Relaxed surfaces of ZnIn2SnP4 (I-42m)

Miller indices refer to the conventional cell with roughly a = 5.8 Å, c = 11.6 Å. A slab's termination, or an adsorbate's site, needn't be the most stable one. Unless it was free, the lattice is the bulk crystal's, which may come from another functional.

A (001) slab with O added as an adsorbate (8 In, 1 O, 16 P, 4 Sn and 4 Zn atoms), relaxed in r2SCAN with the first 22 atoms held:
33
Lattice="5.7761 0 0 0 11.5522 0 0 0 25.9248" pbc="T T F"
Sn 5.285 10.301 5.979
Zn 3.024 2.719 6.908
P 1.515 4.375 6.972
P 3.529 8.366 7.163
P 4.572 1.122 7.318
P 1.816 9.768 7.547
In 2.778 5.909 8.599
In 0.131 3 8.66
In 2.91 0.062 8.983
In 5.643 8.735 8.981
P 4.39 4.511 10.161
P 1.384 1.564 10.348
P 1.334 7.117 10.335
P 4.396 10.274 10.517
Zn 0 0.215 11.712
Sn 2.888 3.093 11.712
Zn 0 5.691 11.712
Sn 2.888 8.649 11.712
P 1.38 10.274 12.908
P 4.392 1.564 13.077
P 4.443 7.117 13.089
P 1.386 4.511 13.264
In 0.055 8.759 14.433
In 2.88 0.076 14.474
In 5.627 3.034 14.76
In 2.971 5.889 14.754
O 1.838 7.791 15.435
P 4.184 9.976 15.98
P 1.281 1.26 16.097
P 4.301 4.512 16.44
Zn 2.796 2.862 16.535
P 2.467 8.664 16.716
Sn 0.598 10.633 17.584

A (001) slab with O added as an adsorbate (8 In, 1 O, 16 P, 4 Sn and 4 Zn atoms), relaxed in r2SCAN with the first 22 atoms held:
33
Lattice="5.7761 0 0 0 11.5522 0 0 0 25.9248" pbc="T T F"
Sn 5.285 10.301 5.979
Zn 3.024 2.719 6.908
P 1.515 4.375 6.972
P 3.529 8.366 7.163
P 4.572 1.122 7.318
P 1.816 9.768 7.547
In 2.778 5.909 8.599
In 0.131 3 8.66
In 2.91 0.062 8.983
In 5.643 8.735 8.981
P 4.39 4.511 10.161
P 1.384 1.564 10.348
P 1.334 7.117 10.335
P 4.396 10.274 10.517
Zn 0 0.215 11.712
Sn 2.888 3.093 11.712
Zn 0 5.691 11.712
Sn 2.888 8.649 11.712
P 1.38 10.274 12.908
P 4.392 1.564 13.077
P 4.443 7.117 13.089
P 1.386 4.511 13.264
In 2.827 0.099 14.457
In 0.175 8.693 14.455
In 5.656 3.003 14.763
In 3.019 5.883 14.821
P 3.91 9.684 15.762
P 1.25 1.196 16.157
P 2.162 8.32 16.202
Zn 2.806 2.781 16.527
P 4.325 4.42 16.457
O 4.556 10.132 17.162
Sn 0.789 10.441 17.714

A (001) slab with O added as an adsorbate (8 In, 1 O, 16 P, 4 Sn and 4 Zn atoms), relaxed in r2SCAN with the first 22 atoms held:
33
Lattice="5.7761 0 0 0 11.5522 0 0 0 25.9248" pbc="T T F"
Sn 5.285 10.301 5.979
Zn 3.024 2.719 6.908
P 1.515 4.375 6.972
P 3.529 8.366 7.163
P 4.572 1.122 7.318
P 1.816 9.768 7.547
In 2.778 5.909 8.599
In 0.131 3 8.66
In 2.91 0.062 8.983
In 5.643 8.735 8.981
P 4.39 4.511 10.161
P 1.384 1.564 10.348
P 1.334 7.117 10.335
P 4.396 10.274 10.517
Zn 0 0.215 11.712
Sn 2.888 3.093 11.712
Zn 0 5.691 11.712
Sn 2.888 8.649 11.712
P 1.38 10.274 12.908
P 4.392 1.564 13.077
P 4.443 7.117 13.089
P 1.386 4.511 13.264
In 2.847 0.064 14.448
In 0.15 8.71 14.439
In 5.645 3.002 14.763
In 2.959 5.981 14.82
P 3.906 9.715 15.823
P 1.087 1.023 16.088
P 2.217 8.293 16.249
P 4.485 4.623 16.402
Zn 3.037 3.075 16.924
O 1.887 1.718 17.323
Sn 0.274 10.267 17.408

A (001) slab with O added as an adsorbate (8 In, 1 O, 16 P, 4 Sn and 4 Zn atoms), relaxed in r2SCAN with the first 22 atoms held:
33
Lattice="5.7761 0 0 0 11.5522 0 0 0 25.9248" pbc="T T F"
Sn 5.285 10.301 5.979
Zn 3.024 2.719 6.908
P 1.515 4.375 6.972
P 3.529 8.366 7.163
P 4.572 1.122 7.318
P 1.816 9.768 7.547
In 2.778 5.909 8.599
In 0.131 3 8.66
In 2.91 0.062 8.983
In 5.643 8.735 8.981
P 4.39 4.511 10.161
P 1.384 1.564 10.348
P 1.334 7.117 10.335
P 4.396 10.274 10.517
Zn 0 0.215 11.712
Sn 2.888 3.093 11.712
Zn 0 5.691 11.712
Sn 2.888 8.649 11.712
P 1.38 10.274 12.908
P 4.392 1.564 13.077
P 4.443 7.117 13.089
P 1.386 4.511 13.264
In 2.743 0.181 14.482
In 3.195 5.642 14.64
In 0.294 8.678 14.619
In 5.623 3.038 14.757
O 4.129 8.81 15.46
P 1.156 1.352 16.142
P 3.504 10.029 16.243
P 4.318 4.461 16.501
Zn 2.716 2.898 16.565
P 1.586 9.085 16.911
Sn 0.006 10.992 17.803

A (001) slab with S added as an adsorbate (8 In, 16 P, 1 S, 4 Sn and 4 Zn atoms), relaxed in r2SCAN with the first 22 atoms held:
33
Lattice="5.7761 0 0 0 11.5522 0 0 0 25.9248" pbc="T T F"
Sn 5.285 10.301 5.979
Zn 3.024 2.719 6.908
P 1.515 4.375 6.972
P 3.529 8.366 7.163
P 4.572 1.122 7.318
P 1.816 9.768 7.547
In 2.778 5.909 8.599
In 0.131 3 8.66
In 2.91 0.062 8.983
In 5.643 8.735 8.981
P 4.39 4.511 10.161
P 1.384 1.564 10.348
P 1.334 7.117 10.335
P 4.396 10.274 10.517
Zn 0 0.215 11.712
Sn 2.888 3.093 11.712
Zn 0 5.691 11.712
Sn 2.888 8.649 11.712
P 1.38 10.274 12.908
P 4.392 1.564 13.077
P 4.443 7.117 13.089
P 1.386 4.511 13.264
In 5.768 8.79 14.439
In 2.862 0.097 14.461
In 5.661 3.013 14.752
In 3.062 5.784 14.766
S 1.637 7.614 16.002
P 4.282 10.169 16.013
P 1.326 1.304 16.105
P 4.414 4.468 16.457
Zn 2.876 2.863 16.552
P 2.699 9.087 17.17
Sn 0.562 10.889 17.728

A (001) slab with S added as an adsorbate (8 In, 16 P, 1 S, 4 Sn and 4 Zn atoms), relaxed in r2SCAN with the first 22 atoms held:
33
Lattice="5.7761 0 0 0 11.5522 0 0 0 25.9248" pbc="T T F"
Sn 5.285 10.301 5.979
Zn 3.024 2.719 6.908
P 1.515 4.375 6.972
P 3.529 8.366 7.163
P 4.572 1.122 7.318
P 1.816 9.768 7.547
In 2.778 5.909 8.599
In 0.131 3 8.66
In 2.91 0.062 8.983
In 5.643 8.735 8.981
P 4.39 4.511 10.161
P 1.384 1.564 10.348
P 1.334 7.117 10.335
P 4.396 10.274 10.517
Zn 0 0.215 11.712
Sn 2.888 3.093 11.712
Zn 0 5.691 11.712
Sn 2.888 8.649 11.712
P 1.38 10.274 12.908
P 4.392 1.564 13.077
P 4.443 7.117 13.089
P 1.386 4.511 13.264
In 2.822 0.109 14.44
In 0.177 8.684 14.462
In 5.69 2.981 14.773
In 3.038 5.852 14.814
P 3.84 9.632 15.719
P 1.324 1.208 16.184
P 2.12 8.246 16.159
Zn 2.888 2.783 16.536
P 4.386 4.437 16.454
S 4.434 10.173 17.66
Sn 1.219 10.475 17.816

A (001) slab with S added as an adsorbate (8 In, 16 P, 1 S, 4 Sn and 4 Zn atoms), relaxed in r2SCAN with the first 22 atoms held:
33
Lattice="5.7761 0 0 0 11.5522 0 0 0 25.9248" pbc="T T F"
Sn 5.285 10.301 5.979
Zn 3.024 2.719 6.908
P 1.515 4.375 6.972
P 3.529 8.366 7.163
P 4.572 1.122 7.318
P 1.816 9.768 7.547
In 2.778 5.909 8.599
In 0.131 3 8.66
In 2.91 0.062 8.983
In 5.643 8.735 8.981
P 4.39 4.511 10.161
P 1.384 1.564 10.348
P 1.334 7.117 10.335
P 4.396 10.274 10.517
Zn 0 0.215 11.712
Sn 2.888 3.093 11.712
Zn 0 5.691 11.712
Sn 2.888 8.649 11.712
P 1.38 10.274 12.908
P 4.392 1.564 13.077
P 4.443 7.117 13.089
P 1.386 4.511 13.264
In 2.867 0.088 14.435
In 5.754 8.86 14.434
In 5.697 2.964 14.752
In 3.081 5.745 14.849
P 4.062 9.994 16.022
P 1.281 1.19 16.109
P 2.026 9.016 16.297
P 4.426 4.307 16.471
Zn 2.865 2.727 16.555
S 2.121 7.042 16.875
Sn 0.417 10.767 17.734

A (001) slab (8 In, 16 P, 4 Sn and 4 Zn atoms), relaxed in r2SCAN with the first 22 atoms held:
32
Lattice="5.7761 0 0 0 11.5522 0 0 0 25.9248" pbc="T T F"
Sn 5.285 10.301 5.979
Zn 3.024 2.719 6.908
P 1.515 4.375 6.972
P 3.529 8.366 7.163
P 4.572 1.122 7.318
P 1.816 9.768 7.547
In 2.778 5.909 8.599
In 0.131 3 8.66
In 2.91 0.062 8.983
In 5.643 8.735 8.981
P 4.39 4.511 10.161
P 1.384 1.564 10.348
P 1.334 7.117 10.335
P 4.396 10.274 10.517
Zn 0 0.215 11.712
Sn 2.888 3.093 11.712
Zn 0 5.691 11.712
Sn 2.888 8.649 11.712
P 1.38 10.274 12.908
P 4.392 1.564 13.077
P 4.443 7.117 13.089
P 1.386 4.511 13.264
In 2.866 0.061 14.443
In 0.136 8.732 14.445
In 5.645 2.998 14.764
In 2.998 5.911 14.825
P 3.962 9.768 15.875
P 1.206 1.123 16.109
P 2.249 8.364 16.258
Zn 2.752 2.722 16.516
P 4.264 4.377 16.451
Sn 0.493 10.303 17.446
